Relaxed structures: Pnma CaMnO3(010) on Pnma CaTiO3(010)

1 cell of CaMnO3(010) on 1 of CaTiO3(010), with [001] along [001]; the film is strained by +3.1% and +2.3% in the plane and −1.8% along its normal. The learned potential PET-MAD placed the film on the substrate, for up to three pairs of terminations. DFT then relaxed up to 6 Å on each side of the interface, with the rest of the substrate held and the rest of the film rigid, and the same atoms of each slab alone.

The interface (22 Ca, 12 Mn, 66 O and 10 Ti atoms), relaxed in r2SCAN+rVV10:
110
Lattice="5.3625 0 0 0 5.4441 0 0 0 53.76" pbc="T T F"
O 3.849 1.16 7.271
O 4.197 3.883 7.267
Ti 5.262 0.09 7.626
Ti 2.783 2.813 7.626
O 1.206 1.425 7.792
O 1.479 4.148 7.794
Ca 2.592 0.178 9.295
Ca 0.092 2.899 9.296
O 3.115 2.633 9.432
O 4.931 5.353 9.431
O 1.131 1.59 11.008
O 1.552 4.312 11.009
Ti 2.668 2.653 11.347
Ti 0.013 5.375 11.348
O 3.813 1.172 11.651
O 4.233 3.894 11.651
O 0.408 0.099 13.218
Ca 5.319 2.497 13.218
O 2.273 2.821 13.218
Ca 2.725 5.219 13.218
O 3.803 1.143 14.819
O 4.24 3.865 14.819
Ti 0 0 15.123
Ti 2.681 2.722 15.123
O 1.122 1.579 15.427
O 1.559 4.302 15.427
Ca 2.637 0.225 17.028
O 3.089 2.623 17.028
Ca 0.044 2.947 17.028
O 4.954 5.345 17.028
O 1.122 1.579 18.629
O 1.559 4.302 18.629
Ti 0 0 18.933
Ti 2.681 2.722 18.933
O 3.803 1.143 19.237
O 4.24 3.865 19.237
O 0.41 0.107 20.828
Ca 5.314 2.491 20.839
O 2.271 2.829 20.828
Ca 2.728 5.214 20.839
O 3.801 1.157 22.431
O 4.243 3.879 22.43
Ti 2.663 2.694 22.722
Ti 0.013 5.415 22.721
O 1.114 1.603 23.003
O 1.569 4.325 23.002
Ca 2.645 0.205 24.642
O 3.065 2.634 24.629
Ca 0.034 2.926 24.642
O 4.978 5.354 24.629
O 1.159 1.521 26.148
O 1.522 4.243 26.148
Mn 2.688 2.709 26.446
Mn 5.354 5.431 26.447
O 3.835 1.16 26.729
O 4.208 3.883 26.73
O 0.389 0.066 28.266
Ca 5.326 2.488 28.273
O 2.292 2.787 28.266
Ca 2.717 5.211 28.273
O 3.839 1.167 29.804
O 4.205 3.89 29.803
Mn 2.68 2.707 30.085
Mn 0 5.429 30.084
O 1.159 1.526 30.364
O 1.523 4.248 30.363
Ca 2.643 0.188 31.9
O 3.07 2.638 31.901
Ca 0.038 2.91 31.901
O 4.974 5.357 31.901
O 1.161 1.525 33.444
O 1.519 4.246 33.444
Mn 0 0.016 33.72
Mn 2.682 2.739 33.719
O 3.842 1.229 33.994
O 4.201 3.953 33.997
O 0.389 0.12 35.538
Ca 5.326 2.567 35.538
O 2.293 2.841 35.538
Ca 2.718 5.288 35.537
O 3.841 1.23 37.08
O 4.201 3.953 37.079
Mn 5.362 0.016 37.356
Mn 2.682 2.739 37.357
O 1.162 1.525 37.634
O 1.519 4.245 37.632
Ca 2.643 0.188 39.175
O 3.07 2.638 39.176
Ca 0.038 2.91 39.176
O 4.974 5.357 39.175
O 1.161 1.525 40.719
O 1.519 4.246 40.718
Mn 0 0.016 40.994
Mn 2.682 2.739 40.994
O 3.842 1.229 41.269
O 4.201 3.953 41.272
O 0.385 0.111 42.819
Ca 5.332 2.545 42.799
O 2.298 2.83 42.82
Ca 2.713 5.265 42.799
O 3.839 1.2 44.376
O 4.206 3.922 44.376
Mn 0.01 0.036 44.67
Mn 2.672 2.757 44.672
O 1.151 1.574 44.888
O 1.529 4.294 44.887
Ca 2.77 0.247 46.282
Ca 5.279 2.973 46.282
O 2.97 2.664 46.48
O 5.075 5.385 46.478

The strained slab of Pnma CaMnO3(010) alone (12 Ca, 12 Mn and 36 O atoms), relaxed in r2SCAN+rVV10:
60
Lattice="5.3625 0 0 0 5.4441 0 0 0 33.6" pbc="T T F"
O 1.172 1.504 6.792
O 1.51 4.226 6.793
Mn 2.553 2.529 7.13
Mn 0.129 5.252 7.13
O 3.829 1.292 7.256
O 4.216 4.014 7.256
Ca 5.266 2.475 8.725
Ca 2.78 5.197 8.725
O 0.432 0.088 8.857
O 2.251 2.81 8.857
O 3.833 1.162 10.358
O 4.212 3.884 10.358
Mn 2.676 2.677 10.678
Mn 0.007 5.399 10.678
O 1.163 1.512 10.959
O 1.52 4.234 10.958
Ca 2.644 0.169 12.474
O 3.071 2.619 12.475
Ca 0.039 2.892 12.475
O 4.975 5.339 12.475
O 1.161 1.507 14.018
O 1.519 4.227 14.018
Mn 2.682 2.72 14.293
Mn 0 5.441 14.294
O 3.843 1.21 14.568
O 4.201 3.935 14.571
O 0.39 0.101 16.112
Ca 5.327 2.548 16.112
O 2.293 2.822 16.112
Ca 2.718 5.27 16.111
O 3.842 1.211 17.654
O 4.202 3.935 17.653
Mn 2.682 2.72 17.931
Mn 0 5.441 17.93
O 1.162 1.506 18.208
O 1.519 4.226 18.206
Ca 2.644 0.169 19.749
O 3.071 2.619 19.75
Ca 0.039 2.892 19.75
O 4.975 5.339 19.749
O 1.161 1.507 21.292
O 1.519 4.227 21.292
Mn 2.682 2.72 21.568
Mn 0 5.441 21.568
O 3.843 1.21 21.843
O 4.201 3.935 21.846
O 0.386 0.092 23.393
Ca 5.333 2.526 23.373
O 2.299 2.812 23.394
Ca 2.713 5.247 23.373
O 4.207 3.904 24.95
O 3.84 1.181 24.95
Mn 0.01 0.018 25.244
Mn 2.673 2.739 25.245
O 1.152 1.555 25.462
O 1.53 4.275 25.461
Ca 2.771 0.229 26.855
Ca 5.279 2.955 26.856
O 2.97 2.646 27.054
O 5.076 5.367 27.052

The interface (22 Ca, 12 Mn, 66 O and 10 Ti atoms), relaxed in r2SCAN+rVV10:
110
Lattice="5.3625 0 0 0 5.4441 0 0 0 53.76" pbc="T T F"
O 3.027 2.587 7.135
O 5.021 5.307 7.135
Ca 2.774 0.259 7.345
Ca 5.277 2.984 7.345
O 1.096 1.595 8.752
O 1.587 4.319 8.751
Ti 0.003 0.055 8.987
Ti 2.682 2.776 8.986
O 3.775 1.091 9.3
O 4.27 3.814 9.299
O 0.396 0.098 10.947
O 2.286 2.821 10.947
Ca 5.337 2.506 10.972
Ca 2.708 5.226 10.973
O 3.803 1.143 12.53
O 4.24 3.865 12.53
Ti 0 0 12.834
Ti 2.681 2.722 12.834
O 1.122 1.579 13.138
O 1.559 4.302 13.138
Ca 2.637 0.225 14.739
O 3.089 2.623 14.739
Ca 0.044 2.947 14.739
O 4.954 5.345 14.739
O 1.122 1.579 16.34
O 1.559 4.302 16.34
Ti 0 0 16.644
Ti 2.681 2.722 16.644
O 3.803 1.143 16.948
O 4.24 3.865 16.948
O 0.408 0.099 18.549
Ca 5.319 2.497 18.549
O 2.273 2.821 18.549
Ca 2.725 5.219 18.549
O 3.804 1.141 20.138
O 4.24 3.863 20.138
Ti 2.677 2.721 20.446
Ti 5.359 5.442 20.444
O 1.121 1.578 20.751
O 1.56 4.3 20.751
O 3.091 2.612 22.342
O 4.95 5.335 22.342
Ca 2.63 0.23 22.353
Ca 0.044 2.95 22.354
O 1.119 1.563 23.944
O 1.562 4.285 23.944
Ti 5.34 0.024 24.235
Ti 2.69 2.749 24.233
O 3.793 1.115 24.517
O 4.25 3.837 24.517
O 0.382 0.086 26.142
O 2.295 2.807 26.142
Ca 5.324 2.513 26.156
Ca 2.713 5.237 26.156
O 3.838 1.195 27.663
O 4.201 3.918 27.663
Mn 0.004 0.01 27.959
Mn 2.67 2.733 27.959
O 1.152 1.558 28.243
O 1.525 4.28 28.242
Ca 2.641 0.226 29.787
O 3.067 2.654 29.778
Ca 0.033 2.948 29.787
O 4.97 5.374 29.778
O 1.157 1.525 31.319
O 1.515 4.245 31.319
Mn 5.359 0.016 31.595
Mn 2.678 2.738 31.594
O 3.838 1.228 31.869
O 4.197 3.953 31.872
O 0.385 0.119 33.413
Ca 5.322 2.567 33.413
O 2.289 2.841 33.413
Ca 2.714 5.288 33.412
O 3.838 1.229 34.955
O 4.197 3.953 34.954
Mn 5.358 0.016 35.231
Mn 2.678 2.739 35.232
O 1.158 1.525 35.509
O 1.515 4.245 35.507
Ca 2.639 0.187 37.05
O 3.067 2.637 37.051
Ca 0.035 2.91 37.051
O 4.97 5.357 37.05
O 1.157 1.525 38.593
O 1.515 4.245 38.593
Mn 5.359 0.016 38.869
Mn 2.678 2.738 38.869
O 3.838 1.228 39.144
O 4.197 3.953 39.147
O 0.385 0.119 40.688
Ca 5.322 2.567 40.688
O 2.289 2.841 40.688
Ca 2.714 5.288 40.687
O 3.823 1.253 42.146
O 4.214 3.975 42.146
Mn 5.256 0.068 42.506
Mn 2.78 2.79 42.507
O 1.108 1.473 42.868
O 1.565 4.193 42.867
O 3.305 2.525 44.311
O 4.731 5.245 44.312
Ca 2.366 0.277 44.469
Ca 0.308 2.998 44.469
O 0.893 1.29 45.978
O 1.781 4.009 45.976
Mn 4.908 0.267 46.081
Mn 3.131 2.99 46.081
O 3.53 1.321 46.613
O 4.508 4.045 46.615

The strained slab of Pnma CaMnO3(010) alone (12 Ca, 12 Mn and 36 O atoms), relaxed in r2SCAN+rVV10:
60
Lattice="5.3625 0 0 0 5.4441 0 0 0 33.6" pbc="T T F"
O 0.296 0.098 6.543
O 2.375 2.82 6.543
Ca 0.081 2.497 6.778
Ca 2.591 5.22 6.778
O 3.821 1.176 8.113
O 4.213 3.898 8.111
Mn 2.681 2.72 8.351
Mn 5.353 5.442 8.351
O 1.145 1.563 8.637
O 1.527 4.285 8.637
O 3.052 2.653 10.22
O 4.981 5.373 10.22
Ca 2.645 0.23 10.253
Ca 0.026 2.951 10.252
O 1.155 1.526 11.757
O 1.513 4.246 11.757
Mn 5.357 0.017 12.033
Mn 2.676 2.739 12.032
O 3.836 1.229 12.307
O 4.195 3.954 12.311
O 0.384 0.12 13.851
Ca 5.32 2.568 13.851
O 2.287 2.842 13.851
Ca 2.712 5.289 13.85
O 3.836 1.23 15.393
O 4.195 3.954 15.392
Mn 5.356 0.017 15.67
Mn 2.676 2.739 15.67
O 1.156 1.525 15.947
O 1.513 4.246 15.945
Ca 2.638 0.188 17.488
O 3.065 2.638 17.489
Ca 0.033 2.911 17.489
O 4.968 5.358 17.488
O 1.155 1.526 19.032
O 1.513 4.246 19.031
Mn 5.357 0.017 19.307
Mn 2.676 2.739 19.307
O 3.836 1.229 19.582
O 4.195 3.954 19.585
O 0.384 0.12 21.126
Ca 5.32 2.568 21.126
O 2.287 2.842 21.126
Ca 2.712 5.289 21.125
O 3.821 1.254 22.584
O 4.212 3.976 22.584
Mn 5.254 0.069 22.944
Mn 2.778 2.791 22.945
O 1.106 1.474 23.306
O 1.563 4.194 23.305
O 3.303 2.526 24.75
O 4.73 5.246 24.75
Ca 2.364 0.278 24.907
Ca 0.306 2.999 24.907
O 0.891 1.291 26.416
O 1.779 4.01 26.414
Mn 4.906 0.268 26.519
Mn 3.129 2.99 26.52
O 3.528 1.322 27.051
O 4.506 4.045 27.053

The interface (22 Ca, 12 Mn, 66 O and 10 Ti atoms), relaxed in r2SCAN+rVV10:
110
Lattice="5.3625 0 0 0 5.4441 0 0 0 53.76" pbc="T T F"
O 3.027 2.587 7.205
O 5.021 5.307 7.205
Ca 2.774 0.259 7.414
Ca 5.277 2.984 7.415
O 1.096 1.595 8.821
O 1.587 4.319 8.821
Ti 0.003 0.055 9.056
Ti 2.682 2.776 9.056
O 3.775 1.091 9.369
O 4.27 3.814 9.368
O 0.396 0.098 11.016
Ca 5.337 2.506 11.041
O 2.286 2.821 11.016
Ca 2.708 5.226 11.042
O 3.803 1.143 12.599
O 4.24 3.865 12.599
Ti 0 0 12.903
Ti 2.681 2.722 12.903
O 1.122 1.579 13.207
O 1.559 4.302 13.207
Ca 2.637 0.225 14.808
O 3.089 2.623 14.808
Ca 0.044 2.947 14.808
O 4.954 5.345 14.808
O 1.122 1.579 16.409
O 1.559 4.302 16.409
Ti 0 0 16.713
Ti 2.681 2.722 16.713
O 3.803 1.143 17.017
O 4.24 3.865 17.017
O 0.408 0.099 18.618
Ca 5.319 2.497 18.618
O 2.273 2.821 18.618
Ca 2.725 5.219 18.618
O 3.805 1.137 20.208
O 4.239 3.86 20.209
Ti 5.346 0.046 20.527
Ti 2.69 2.77 20.528
O 1.122 1.575 20.824
O 1.56 4.297 20.825
Ca 2.627 0.294 22.392
O 3.147 2.606 22.436
Ca 0.049 3.016 22.391
O 4.892 5.328 22.436
O 1.107 1.548 23.826
O 1.567 4.27 23.827
Ti 0.051 0.178 24.305
Ti 2.624 2.9 24.305
O 3.641 1.005 24.73
O 4.395 3.727 24.73
O 1.948 2.583 26.072
O 0.725 5.305 26.073
Mn 2.958 1.073 26.473
Mn 5.077 3.796 26.473
O 4.3 2.158 26.977
O 3.736 4.88 26.977
O 2.284 1.081 28.261
O 0.388 3.803 28.261
Ca 0.03 0.731 28.363
Ca 2.641 3.453 28.363
O 4.208 2.149 29.854
O 3.825 4.871 29.854
Mn 2.686 0.977 30.101
Mn 5.347 3.698 30.101
O 1.512 2.517 30.379
O 1.159 5.24 30.38
O 3.065 0.913 31.927
Ca 0.033 1.186 31.927
O 4.968 3.633 31.927
Ca 2.638 3.907 31.926
O 1.513 2.521 33.47
O 1.155 5.245 33.47
Mn 2.676 1.014 33.745
Mn 5.357 3.736 33.746
O 4.195 2.229 34.024
O 3.837 4.949 34.02
Ca 5.32 0.843 35.565
O 2.287 1.117 35.564
Ca 2.712 3.564 35.563
O 0.384 3.839 35.564
O 4.196 2.229 37.105
O 3.836 4.949 37.106
Mn 2.676 1.014 37.383
Mn 5.356 3.736 37.383
O 1.513 2.521 37.658
O 1.156 5.245 37.66
O 3.065 0.913 39.202
Ca 0.033 1.186 39.202
O 4.968 3.633 39.201
Ca 2.638 3.907 39.201
O 1.513 2.521 40.744
O 1.155 5.245 40.745
Mn 2.676 1.014 41.02
Mn 5.357 3.736 41.02
O 4.195 2.229 41.298
O 3.837 4.949 41.295
Ca 5.327 0.82 42.825
O 2.293 1.106 42.846
Ca 2.707 3.541 42.825
O 0.38 3.83 42.846
O 4.2 2.198 44.402
O 3.834 4.919 44.402
Mn 2.667 1.033 44.698
Mn 0.004 3.756 44.696
O 1.524 2.57 44.913
O 1.145 5.294 44.914
Ca 5.273 1.249 46.308
Ca 2.765 3.967 46.308
O 2.964 0.94 46.506
O 5.069 3.661 46.505
